Relaxed structures from a DFT study of a free-standing (011) film of 8 cation layers cut from polar orthorhombic (Pca21) Hf0.5Zr0.5O2; polar axis c, Hf and Zr in alternate planes, 1×2 cell, with 3 × (F⁻ added on the positive face and O replaced by F on the negative face) per 75 Å² cell

They can include metastable forms, forms that only their symmetry keeps from distorting, and reference structures, such as a clean host or a free molecule. Many lattices were held, and may come from another functional. Learned potentials proposed many of the starting structures, and made any amorphous part.

A film (6 F, 16 Hf, 61 O and 16 Zr atoms), relaxed in r2SCAN+rVV10:
99
Lattice="5.2481 0 0 0.0364 14.2837 0 0 0 30.2" pbc="T T F"
F 0.36 7.007 7.009
F 4.828 12.586 7.929
O 4.063 1.639 8.582
O 3.983 8.904 8.579
F 1.921 13.249 8.619
O 1.324 1.802 8.7
Hf 0.122 0.146 8.908
Hf 0.146 7.422 8.869
O 1.23 9.222 8.914
Zr 4.991 10.64 8.889
Zr 5.255 3.403 9.219
O 3.447 4.239 9.164
O 0.785 5.311 9.165
O 3.211 10.985 9.794
Hf 2.751 1.705 10.241
O 3.86 6.967 10.209
O 3.937 14.083 10.31
Hf 2.766 8.891 10.388
O 0.575 11.59 10.416
Zr 2.444 5.382 10.479
O 1.34 7.329 10.608
O 1.179 0.217 10.673
Zr 2.41 12.599 10.715
O 1.607 3.338 10.91
O 4.477 2.595 10.957
O 4.617 9.202 11.331
O 3.941 5.078 12.02
O 1.986 9.827 12.037
Zr 5.033 7.047 12.222
O 3.852 12.354 12.201
Zr 4.993 14.277 12.308
O 1.282 5.437 12.364
Hf 0.166 10.759 12.39
O 3.121 0.975 12.462
Hf 0.145 3.631 12.51
O 1.313 12.704 12.527
O 3.129 7.421 12.872
O 0.588 1.591 13.163
O 0.484 8.229 13.699
O 3.904 3.345 13.921
Hf 2.801 5.309 13.948
O 3.973 10.561 13.917
Zr 2.422 8.915 14.051
Hf 2.77 12.395 14.06
Zr 2.424 1.78 14.212
O 1.362 3.708 14.241
O 1.267 10.884 14.238
O 4.519 13.596 14.308
O 4.721 5.885 14.366
O 1.932 14.058 14.923
O 2.083 6.715 15.174
O 3.882 8.761 15.64
Hf 0.186 7.171 15.73
O 3.833 1.613 15.811
Zr 5.024 3.504 15.824
Zr 5.078 10.591 15.779
Hf 0.114 0.056 15.994
O 1.309 9.087 15.981
O 3.241 11.704 16.049
O 1.196 1.92 16.105
O 3.166 4.406 16.077
O 0.6 12.318 16.609
O 0.538 5.119 16.773
O 3.948 6.941 17.313
Hf 2.789 8.842 17.444
Zr 2.391 5.353 17.6
O 3.963 14.101 17.56
Hf 2.74 1.716 17.666
O 1.34 7.293 17.719
Zr 2.385 12.481 17.688
O 4.579 9.895 17.839
O 1.305 0.115 17.884
O 4.5 2.831 17.941
O 1.907 10.454 18.384
O 1.898 3.385 18.522
Zr 5.059 7.048 19.049
O 3.839 12.216 19.27
O 3.822 5.317 19.367
O 3.299 8.165 19.421
Zr 5.038 14.162 19.396
Hf 0.121 10.612 19.601
O 1.173 12.508 19.623
O 3.247 1.014 19.672
Hf 0.057 3.549 19.651
O 1.099 5.516 19.677
O 0.643 8.564 20.144
O 0.58 1.55 20.223
Hf 2.598 5.119 21.003
Hf 2.717 12.131 20.973
O 3.789 3.421 21.085
Zr 2.474 8.792 21.077
O 3.894 10.366 21.084
Zr 2.364 1.864 21.329
O 1.298 3.662 21.443
O 1.432 10.634 21.367
F 4.447 13.352 21.371
F 2 13.877 21.766
O 2.714 6.921 21.868
F 2.763 1.648 23.191

A film (6 F, 16 Hf, 61 O and 16 Zr atoms), relaxed in r2SCAN+rVV10:
99
Lattice="5.2481 0 0 0.0364 14.2837 0 0 0 30.2" pbc="T T F"
F 0.18 7.029 6.997
O 4.949 12.568 7.986
F 3.935 8.908 8.439
O 4.064 1.624 8.6
O 1.325 1.787 8.696
F 2.059 13.314 8.704
Hf 0.105 0.063 8.877
Hf 0.163 7.346 8.886
O 1.168 9.178 8.919
Zr 5.007 10.825 8.856
O 3.483 4.294 9.139
O 0.811 5.331 9.127
Zr 0.01 3.36 9.211
O 3.201 10.928 9.777
O 3.815 7.034 10.122
Hf 2.739 1.66 10.218
Hf 2.696 8.923 10.442
O 3.962 14.09 10.365
Zr 2.455 5.368 10.462
O 0.603 11.565 10.454
O 1.319 7.314 10.639
O 1.188 0.187 10.693
Zr 2.429 12.606 10.718
O 1.599 3.341 10.876
O 4.445 2.617 10.954
O 4.576 9.18 11.353
O 3.948 5.109 12.002
O 1.958 9.79 12.069
Zr 5.023 7.063 12.245
O 3.861 12.325 12.209
Zr 5.011 14.266 12.314
O 1.281 5.428 12.364
Hf 0.141 10.745 12.416
O 3.134 0.953 12.501
Hf 0.142 3.632 12.496
O 1.323 12.684 12.541
O 3.108 7.418 12.871
O 0.592 1.6 13.155
O 0.465 8.235 13.722
O 3.897 3.359 13.91
Hf 2.79 5.314 13.941
O 3.953 10.543 13.937
Zr 2.412 8.897 14.09
Hf 2.768 12.392 14.073
Zr 2.422 1.782 14.213
O 1.352 3.713 14.243
O 1.256 10.871 14.255
O 4.526 13.566 14.326
O 4.71 5.899 14.365
O 1.93 14.053 14.937
O 2.076 6.728 15.167
Hf 0.178 7.161 15.75
O 3.874 8.752 15.668
O 3.835 1.613 15.811
Zr 5.021 3.503 15.817
Zr 5.07 10.586 15.801
Hf 0.112 0.05 16.002
O 1.298 9.078 16.009
O 1.193 1.92 16.113
O 3.166 4.411 16.08
O 3.231 11.694 16.067
O 0.593 12.31 16.631
O 0.541 5.116 16.768
O 3.945 6.929 17.333
Hf 2.782 8.834 17.471
Zr 2.39 5.338 17.616
O 3.956 14.099 17.567
Hf 2.737 1.712 17.669
O 1.34 7.277 17.737
Zr 2.38 12.478 17.703
O 1.3 0.112 17.894
O 4.492 2.833 17.948
O 4.573 9.889 17.86
O 1.903 10.449 18.405
O 1.892 3.378 18.53
Zr 5.056 7.039 19.068
O 3.835 12.214 19.283
O 3.817 5.31 19.385
O 3.296 8.157 19.442
Zr 5.032 14.159 19.404
Hf 0.117 10.609 19.619
O 1.169 12.505 19.638
O 3.242 1.011 19.681
Hf 0.05 3.539 19.664
O 1.093 5.504 19.693
O 0.575 1.543 20.235
O 0.64 8.558 20.161
Hf 2.592 5.111 21.02
Hf 2.712 12.127 20.987
O 3.785 3.414 21.099
Zr 2.468 8.787 21.095
O 3.889 10.362 21.099
Zr 2.361 1.856 21.342
O 1.427 10.631 21.384
F 4.442 13.35 21.383
O 1.294 3.652 21.457
F 1.996 13.872 21.783
O 2.706 6.914 21.885
F 2.764 1.643 23.203

A film (6 F, 16 Hf, 61 O and 16 Zr atoms), relaxed in r2SCAN+rVV10:
99
Lattice="5.2481 0 0 0.0364 14.2837 0 0 0 30.2" pbc="T T F"
F 5.184 3.653 7.011
F 0.408 7.076 7.036
O 0.085 12.659 8.009
O 3.902 1.642 8.586
O 4.012 9.01 8.591
O 1.272 1.775 8.748
Zr 5.069 10.821 8.843
Hf 5.225 0.183 8.853
Zr 0.047 3.439 8.894
Hf 0.127 7.527 8.859
O 1.248 9.291 8.901
F 3.389 4.475 9.038
O 0.734 5.374 9.253
O 3.23 11.082 9.767
O 3.8 7.034 10.196
Hf 2.717 1.683 10.299
Hf 2.769 8.977 10.325
O 3.892 14.029 10.314
O 1.196 0.027 10.542
O 0.603 11.511 10.525
Zr 2.34 5.505 10.559
O 1.319 7.414 10.633
O 4.43 2.726 10.789
O 1.684 3.4 10.872
Zr 2.411 12.552 10.857
O 4.556 9.153 11.47
O 3.912 5.136 12.011
O 1.997 9.808 12.074
Zr 4.982 7.087 12.213
O 3.849 12.313 12.275
Zr 4.998 14.227 12.299
O 3.133 0.969 12.409
Hf 0.108 3.628 12.379
O 1.227 5.481 12.361
Hf 0.167 10.716 12.45
O 1.299 12.696 12.619
O 0.609 1.588 12.988
O 3.13 7.333 13.049
O 3.884 3.322 13.835
O 0.514 8.108 13.764
Hf 2.784 5.275 13.975
O 3.98 10.547 13.987
Zr 2.428 8.926 14.099
Hf 2.77 12.397 14.146
Zr 2.409 1.802 14.179
O 1.334 3.684 14.157
O 1.272 10.852 14.279
O 4.503 13.629 14.306
O 4.698 5.708 14.544
O 1.915 14.086 14.911
O 2.061 6.54 15.347
O 3.87 8.735 15.67
O 3.835 1.625 15.765
Zr 5.004 3.544 15.774
Hf 0.169 7.121 15.782
Zr 5.081 10.576 15.842
Hf 0.099 0.091 16.004
O 1.309 9.052 15.99
O 1.18 1.948 16.056
O 3.089 4.24 16.119
O 3.242 11.711 16.09
O 0.601 12.332 16.597
O 0.467 5.069 16.902
O 3.923 6.933 17.343
Hf 2.771 8.833 17.476
O 3.935 14.111 17.543
Hf 2.735 1.751 17.639
Zr 2.366 5.345 17.58
O 1.305 7.299 17.749
Zr 2.362 12.512 17.716
O 1.281 0.145 17.871
O 4.565 9.89 17.86
O 4.516 2.761 17.952
O 1.882 10.461 18.382
O 1.9 3.371 18.56
Zr 5.039 7.033 19.078
O 3.828 12.22 19.273
O 3.802 5.3 19.362
O 3.281 8.168 19.443
Zr 5.014 14.19 19.394
Hf 0.046 3.548 19.641
Hf 0.109 10.62 19.626
O 1.162 12.525 19.625
O 3.214 0.998 19.667
O 1.088 5.515 19.695
O 0.556 1.544 20.248
O 0.626 8.565 20.167
Hf 2.588 5.107 21.008
Hf 2.705 12.142 20.98
O 3.781 3.413 21.084
Zr 2.456 8.789 21.097
O 3.876 10.372 21.097
Zr 2.353 1.864 21.33
O 1.285 3.657 21.449
O 1.415 10.646 21.372
F 4.436 13.358 21.37
F 1.989 13.87 21.793
O 2.71 6.916 21.874
F 2.761 1.65 23.189

A film (6 F, 16 Hf, 61 O and 16 Zr atoms), relaxed in r2SCAN+rVV10:
99
Lattice="5.2481 0 0 0.0364 14.2837 0 0 0 30.7" pbc="T T F"
F 5.036 10.975 6.99
F 0.463 6.982 7.552
F 4.418 13.252 8.285
Zr 5.092 10.924 8.881
O 4.027 9.042 9.003
O 1.243 9.433 9.243
Hf 0.182 7.617 9.321
O 3.963 1.706 9.427
O 1.255 1.788 9.482
Hf 0.026 0.13 9.647
O 3.483 4.454 9.749
O 0.779 5.402 9.826
O 0.989 12.451 9.809
Zr 5.211 3.452 9.903
O 3.541 11.236 10.202
Hf 2.81 9.21 10.645
O 3.906 7.154 10.743
Hf 2.693 1.701 11.035
Zr 2.44 5.541 11
O 1.401 7.604 11.052
O 3.912 14.058 11.107
O 1.22 0.167 11.426
Zr 2.364 12.457 11.365
O 1.594 3.463 11.578
O 4.379 2.804 11.664
O 1.667 10.511 11.848
O 4.326 9.319 12.063
Zr 5.023 7.311 12.594
O 3.966 5.308 12.685
O 1.251 5.687 12.945
O 3.849 12.205 12.971
Zr 5.012 14.238 13.042
Hf 0.143 3.795 13.131
O 3.16 1.043 13.185
Hf 0.138 10.634 13.223
O 1.22 12.602 13.226
O 0.574 1.694 13.795
O 0.808 8.619 13.803
O 3.428 7.464 13.893
Hf 2.794 5.487 14.479
O 3.842 3.517 14.567
O 3.952 10.376 14.792
Hf 2.749 12.359 14.789
Zr 2.397 1.893 14.851
O 1.353 3.903 14.863
O 1.316 10.78 15.023
O 4.489 13.579 15.006
Zr 2.421 8.813 15.063
O 1.902 14.101 15.524
O 4.434 5.661 15.723
O 1.785 6.749 15.728
O 3.891 1.713 16.416
Zr 4.98 3.632 16.439
Hf 0.111 0.151 16.624
O 3.887 8.54 16.636
O 1.193 2.065 16.722
Zr 5.056 10.539 16.651
O 3.239 11.679 16.781
Hf 0.142 6.992 16.898
O 1.265 8.952 16.882
O 0.592 12.312 17.292
O 3.238 3.897 17.546
O 0.669 4.972 17.71
O 3.86 14.147 18.079
Hf 2.752 1.811 18.314
O 1.272 0.214 18.438
Zr 2.384 12.582 18.374
O 3.911 6.749 18.457
Hf 2.773 8.761 18.471
O 1.297 7.181 18.732
O 4.528 9.872 18.685
Zr 2.386 5.18 18.801
O 4.588 2.225 19.12
O 1.884 10.422 19.194
O 1.911 3.22 19.659
O 3.879 12.294 19.861
Zr 4.984 14.227 19.934
Zr 5.074 6.993 20.197
O 1.202 12.652 20.221
O 3.014 0.596 20.432
Hf 0.102 10.785 20.371
O 3.934 5.061 20.475
O 3.285 8.085 20.502
Hf 0.051 3.3 20.669
O 1.205 5.444 20.763
O 0.615 8.659 21.044
O 0.502 1.303 21.188
Hf 2.724 12.446 21.678
O 3.867 10.635 21.824
O 3.756 2.949 22.046
Hf 2.641 4.625 22.042
Zr 2.419 9.203 21.991
F 4.629 13.323 21.951
Zr 2.284 1.393 22.094
O 1.38 10.944 22.074
O 1.237 3.31 22.452
O 2.269 13.919 22.935
F 3.246 5.773 23.439
F 2.497 8.387 23.71
